Relaxed surfaces of YIr3B (Cm)

Miller indices refer to the conventional cell with roughly a = 9.3 Å, b = 5.4 Å, c = 18.1 Å, beta = 99.8°. A slab's termination, or an adsorbate's site, needn't be the most stable one. Unless it was free, the lattice is the bulk crystal's, which may come from another functional.

A (110) slab (12 B, 36 Ir and 12 Y atoms), relaxed in RPBE with the first 21 atoms held:
60
Lattice="5.468 0 0 -2.7271 18.101 0 0 0 24.5611" pbc="T T F"
B 0.044 6.046 10.512
Ir -1.394 14.989 10.459
Ir 1.354 15.035 10.454
Ir -0.262 9.746 10.658
B 0.048 13.422 11.16
Y -0.012 17.677 11.499
Ir -0.039 1.315 11.617
Y 2.695 2.816 11.77
Ir -0.038 4.366 11.911
Y 2.7 6.043 12.057
Ir -0.035 7.501 12.185
Y 2.713 9.601 12.376
Ir -0.031 11.645 12.55
Y 2.694 13.172 12.678
Ir -0.035 14.825 12.843
Y 2.726 16.498 12.988
B 0.002 2.638 13.369
B -0.105 5.782 13.582
Ir 1.338 1.063 14.008
Ir 4.036 1.105 14.013
Ir 0.207 9.444 14.085
Ir 2.678 12.113 7.905
Y 0.235 9.883 8.069
Ir 2.686 15.183 8.107
Y 0.004 13.56 8.196
Y 0.043 17.005 8.404
B 2.73 2.987 8.988
B 2.688 6.137 9.172
Ir 4.072 1.475 9.342
Ir 2.908 9.816 9.316
Ir 1.32 1.517 9.353
B 2.666 13.584 9.39
Ir 4.075 4.553 9.534
Ir 1.373 4.54 9.563
Ir 4.142 7.445 9.712
Ir 1.439 7.652 9.817
Ir 2.796 17.271 9.82
B -0.049 2.924 10.122
Ir 1.369 11.84 10.243
Ir -1.427 12.068 10.255
Ir 1.333 4.176 14.266
Ir 4.048 4.22 14.267
B -0.127 13.169 14.302
Ir 1.373 7.066 14.43
Ir 4.035 7.302 14.444
Ir 0.062 16.915 14.685
Ir -1.502 11.467 14.808
Ir 1.28 11.722 14.923
B 2.668 2.54 15.033
Ir 1.307 14.588 15.114
Ir -1.419 14.657 15.104
Ir 2.486 9.35 15.233
B 2.702 5.559 15.528
B 2.739 13.095 15.476
Y 2.698 17.137 16.092
Y -0.049 2.433 16.275
Ir 2.685 0.953 16.356
Y -0.093 5.839 16.554
Ir 2.716 3.834 16.707
Ir 2.686 7.178 16.745

A (110) slab (12 B, 36 Ir and 12 Y atoms), relaxed in RPBE with the first 36 atoms held:
60
Lattice="5.468 0 0 -2.7271 18.101 0 0 0 24.5611" pbc="T T F"
Ir 2.678 12.113 6.655
Y 0.235 9.883 6.819
Y 0.004 13.56 6.946
Ir 2.686 15.183 6.857
Y 0.043 17.005 7.154
B 2.73 2.987 7.738
B 2.688 6.137 7.922
Ir 1.32 1.517 8.103
Ir 4.072 1.475 8.092
Ir 2.908 9.816 8.066
B 2.666 13.584 8.14
Ir 1.373 4.54 8.313
Ir 4.075 4.553 8.284
Ir 4.142 7.445 8.462
Ir 1.439 7.652 8.567
Ir 2.796 17.271 8.57
B -0.049 2.924 8.872
Ir 1.369 11.84 8.993
Ir -1.427 12.068 9.005
Ir -1.394 14.989 9.209
Ir 1.354 15.035 9.204
B 0.044 6.046 9.262
Ir -0.262 9.746 9.408
B 0.048 13.422 9.91
Y -0.012 17.677 10.249
Ir -0.039 1.315 10.367
Y 2.695 2.816 10.52
Ir -0.038 4.366 10.661
Y 2.7 6.043 10.807
Ir -0.035 7.501 10.935
Y 2.713 9.601 11.126
Ir -0.031 11.645 11.3
Y 2.694 13.172 11.428
Ir -0.035 14.825 11.593
Y 2.726 16.498 11.738
B 0.002 2.638 12.119
B -0.076 5.783 12.359
Ir 4.021 1.124 12.749
Ir 1.352 1.068 12.751
Ir 1.334 4.186 13.016
Ir 4.047 4.21 13.013
B -0.091 13.188 13.044
Ir 0.055 9.463 13.06
Ir 1.376 7.109 13.188
Ir 4.022 7.224 13.197
Ir 0.048 16.93 13.429
Ir -1.477 11.593 13.596
Ir 1.318 11.721 13.675
B 2.676 2.558 13.815
Ir 2.531 9.39 13.903
Ir 1.302 14.615 13.869
Ir -1.405 14.661 13.864
B 2.7 5.587 14.273
B 2.715 13.158 14.281
Y 2.713 17.151 14.835
Y -0.047 2.443 15.022
Ir 2.689 0.948 15.098
Y -0.069 5.845 15.317
Ir 2.706 3.885 15.465
Ir 2.689 7.206 15.496

A (110) slab (12 B, 36 Ir and 12 Y atoms), relaxed in RPBE with the first 37 atoms held:
60
Lattice="5.468 0 0 -2.7271 18.101 0 0 0 24.5611" pbc="T T F"
Ir 2.716 3.834 6.604
Ir 2.686 7.178 6.566
Y -0.093 5.839 6.757
Ir 2.685 0.953 6.955
Y -0.049 2.433 7.037
Y 2.698 17.137 7.219
B 2.702 5.559 7.783
B 2.739 13.095 7.835
Ir 2.486 9.35 8.079
Ir 1.307 14.588 8.197
Ir -1.419 14.657 8.207
B 2.668 2.54 8.278
Ir 1.28 11.722 8.388
Ir -1.502 11.467 8.503
Ir 0.062 16.915 8.626
Ir 1.373 7.066 8.881
Ir 4.035 7.302 8.867
Ir 1.333 4.176 9.045
Ir 4.048 4.22 9.044
B -0.127 13.169 9.009
Ir 0.207 9.444 9.226
Ir 1.338 1.063 9.303
Ir 4.036 1.105 9.299
B -0.105 5.782 9.729
B 0.002 2.638 9.942
Y 2.726 16.498 10.323
Ir -0.035 14.825 10.468
Y 2.694 13.172 10.633
Ir -0.031 11.645 10.762
Y 2.713 9.601 10.935
Ir -0.035 7.501 11.126
Y 2.7 6.043 11.255
Ir -0.038 4.366 11.4
Y 2.695 2.816 11.541
Ir -0.039 1.315 11.694
Y -0.012 17.677 11.813
B 0.048 13.422 12.151
Ir -0.206 9.701 12.485
Ir -1.412 15.016 12.826
Ir 1.359 15.077 12.811
B 0.044 6.067 12.861
Ir -1.408 12.037 13.045
Ir 1.38 11.831 13.05
B -0.043 2.931 13.188
Ir 1.443 7.64 13.486
Ir 2.805 17.283 13.51
Ir 4.126 7.454 13.608
Ir 1.38 4.542 13.748
Ir 4.082 4.562 13.78
B 2.666 13.577 13.857
Ir 1.326 1.524 13.957
Ir 4.081 1.484 13.976
Ir 2.939 9.819 13.993
B 2.695 6.137 14.167
B 2.736 2.991 14.327
Y 0.059 17.013 14.91
Y 0.216 9.867 15.131
Y 0.01 13.563 15.067
Ir 2.675 15.16 15.174
Ir 2.699 12.141 15.375

A (110) slab with N added as an adsorbate (12 B, 36 Ir, 1 N and 12 Y atoms), relaxed in RPBE with the first 37 atoms held:
61
Lattice="5.468 0 0 -2.7271 18.101 0 0 0 24.5611" pbc="T T F"
Ir 2.716 3.834 6.604
Ir 2.686 7.178 6.566
Y -0.093 5.839 6.757
Ir 2.685 0.953 6.955
Y -0.049 2.433 7.037
Y 2.698 17.137 7.219
B 2.702 5.559 7.783
B 2.739 13.095 7.835
Ir 2.486 9.35 8.079
Ir 1.307 14.588 8.197
Ir -1.419 14.657 8.207
B 2.668 2.54 8.278
Ir 1.28 11.722 8.388
Ir -1.502 11.467 8.503
Ir 0.062 16.915 8.626
Ir 1.373 7.066 8.881
Ir 4.035 7.302 8.867
Ir 1.333 4.176 9.045
Ir 4.048 4.22 9.044
B -0.127 13.169 9.009
Ir 0.207 9.444 9.226
Ir 1.338 1.063 9.303
Ir 4.036 1.105 9.299
B -0.105 5.782 9.729
B 0.002 2.638 9.942
Y 2.726 16.498 10.323
Ir -0.035 14.825 10.468
Y 2.694 13.172 10.633
Ir -0.031 11.645 10.762
Y 2.713 9.601 10.935
Ir -0.035 7.501 11.126
Y 2.7 6.043 11.255
Ir -0.038 4.366 11.4
Y 2.695 2.816 11.541
Ir -0.039 1.315 11.694
Y -0.012 17.677 11.813
B 0.048 13.422 12.151
Ir -0.202 9.721 12.5
Ir -1.435 14.969 12.762
B 0.059 6.074 12.857
Ir 1.316 15.005 12.898
Ir 1.395 11.861 13.045
Ir -1.399 12.077 13.067
B -0.004 2.937 13.189
Ir 2.784 17.281 13.429
Ir 1.461 7.659 13.469
Ir 4.151 7.464 13.615
Ir 1.399 4.56 13.745
Ir 4.098 4.567 13.785
Ir 1.351 1.502 13.932
Ir 4.116 1.504 13.965
Ir 2.964 9.829 13.99
B 2.654 13.611 13.973
B 2.713 6.151 14.158
B 2.746 2.988 14.313
Y 0.224 9.886 15.141
Y 0.204 16.972 15.074
Y 0.09 13.614 15.226
Ir 2.958 15.301 15.174
Ir 2.709 12.041 15.382
N -1.008 15.426 16.245

A (110) slab with N added as an adsorbate (12 B, 36 Ir, 1 N and 12 Y atoms), relaxed in RPBE with the first 36 atoms held:
61
Lattice="5.468 0 0 -2.7271 18.101 0 0 0 24.5611" pbc="T T F"
Ir 2.678 12.113 6.655
Y 0.235 9.883 6.819
Y 0.004 13.56 6.946
Ir 2.686 15.183 6.857
Y 0.043 17.005 7.154
B 2.73 2.987 7.738
B 2.688 6.137 7.922
Ir 1.32 1.517 8.103
Ir 4.072 1.475 8.092
Ir 2.908 9.816 8.066
B 2.666 13.584 8.14
Ir 1.373 4.54 8.313
Ir 4.075 4.553 8.284
Ir 4.142 7.445 8.462
Ir 1.439 7.652 8.567
Ir 2.796 17.271 8.57
B -0.049 2.924 8.872
Ir 1.369 11.84 8.993
Ir -1.427 12.068 9.005
Ir -1.394 14.989 9.209
Ir 1.354 15.035 9.204
B 0.044 6.046 9.262
Ir -0.262 9.746 9.408
B 0.048 13.422 9.91
Y -0.012 17.677 10.249
Ir -0.039 1.315 10.367
Y 2.695 2.816 10.52
Ir -0.038 4.366 10.661
Y 2.7 6.043 10.807
Ir -0.035 7.501 10.935
Y 2.713 9.601 11.126
Ir -0.031 11.645 11.3
Y 2.694 13.172 11.428
Ir -0.035 14.825 11.593
Y 2.726 16.498 11.738
B 0.002 2.638 12.119
B -0.077 5.746 12.381
Ir 1.379 1.129 12.717
Ir 4.056 1.197 12.829
Ir 1.334 4.144 13.021
Ir 4.032 4.182 13.004
Ir 0.052 9.465 13.049
B -0.132 13.186 13.037
Ir 1.366 7.105 13.184
Ir 4.023 7.227 13.189
Ir 0 16.928 13.337
Ir -1.5 11.571 13.593
Ir 1.295 11.725 13.686
Ir -1.425 14.671 13.836
Ir 2.507 9.388 13.899
Ir 1.278 14.608 13.855
B 2.688 2.503 13.963
B 2.717 5.64 14.224
B 2.702 13.162 14.267
Y 2.497 17.172 14.998
Ir 2.481 0.746 15.104
Y -0.147 2.39 15.182
Y -0.059 5.84 15.312
Ir 2.696 4.02 15.455
Ir 2.702 7.236 15.494
N 0.982 0.619 16.174

A (110) slab with N added as an adsorbate (12 B, 36 Ir, 1 N and 12 Y atoms), relaxed in RPBE with the first 36 atoms held:
61
Lattice="5.468 0 0 -2.7271 18.101 0 0 0 24.5611" pbc="T T F"
Ir 2.678 12.113 6.655
Y 0.235 9.883 6.819
Y 0.004 13.56 6.946
Ir 2.686 15.183 6.857
Y 0.043 17.005 7.154
B 2.73 2.987 7.738
B 2.688 6.137 7.922
Ir 1.32 1.517 8.103
Ir 4.072 1.475 8.092
Ir 2.908 9.816 8.066
B 2.666 13.584 8.14
Ir 1.373 4.54 8.313
Ir 4.075 4.553 8.284
Ir 4.142 7.445 8.462
Ir 1.439 7.652 8.567
Ir 2.796 17.271 8.57
B -0.049 2.924 8.872
Ir 1.369 11.84 8.993
Ir -1.427 12.068 9.005
Ir -1.394 14.989 9.209
Ir 1.354 15.035 9.204
B 0.044 6.046 9.262
Ir -0.262 9.746 9.408
B 0.048 13.422 9.91
Y -0.012 17.677 10.249
Ir -0.039 1.315 10.367
Y 2.695 2.816 10.52
Ir -0.038 4.366 10.661
Y 2.7 6.043 10.807
Ir -0.035 7.501 10.935
Y 2.713 9.601 11.126
Ir -0.031 11.645 11.3
Y 2.694 13.172 11.428
Ir -0.035 14.825 11.593
Y 2.726 16.498 11.738
B 0.002 2.638 12.119
B -0.061 5.758 12.37
Ir 4.012 1.134 12.745
Ir 1.362 1.118 12.767
Ir 1.348 4.153 12.978
Ir 0.064 9.461 13.047
B -0.089 13.188 13.034
Ir 4.066 4.205 13.056
Ir 1.36 7.084 13.195
Ir 4.021 7.235 13.176
Ir 0.01 16.931 13.376
Ir -1.468 11.589 13.604
Ir 1.316 11.713 13.681
B 2.718 2.56 13.892
Ir 2.527 9.393 13.914
Ir -1.4 14.65 13.86
Ir 1.31 14.62 13.86
B 2.781 5.662 14.221
B 2.711 13.155 14.273
Y 2.692 17.175 14.805
Ir 2.697 0.838 15.083
Y -0.185 2.494 15.17
Ir 2.476 4.017 15.435
Y -0.104 5.849 15.444
Ir 2.684 7.303 15.484
N 0.942 4.044 16.48
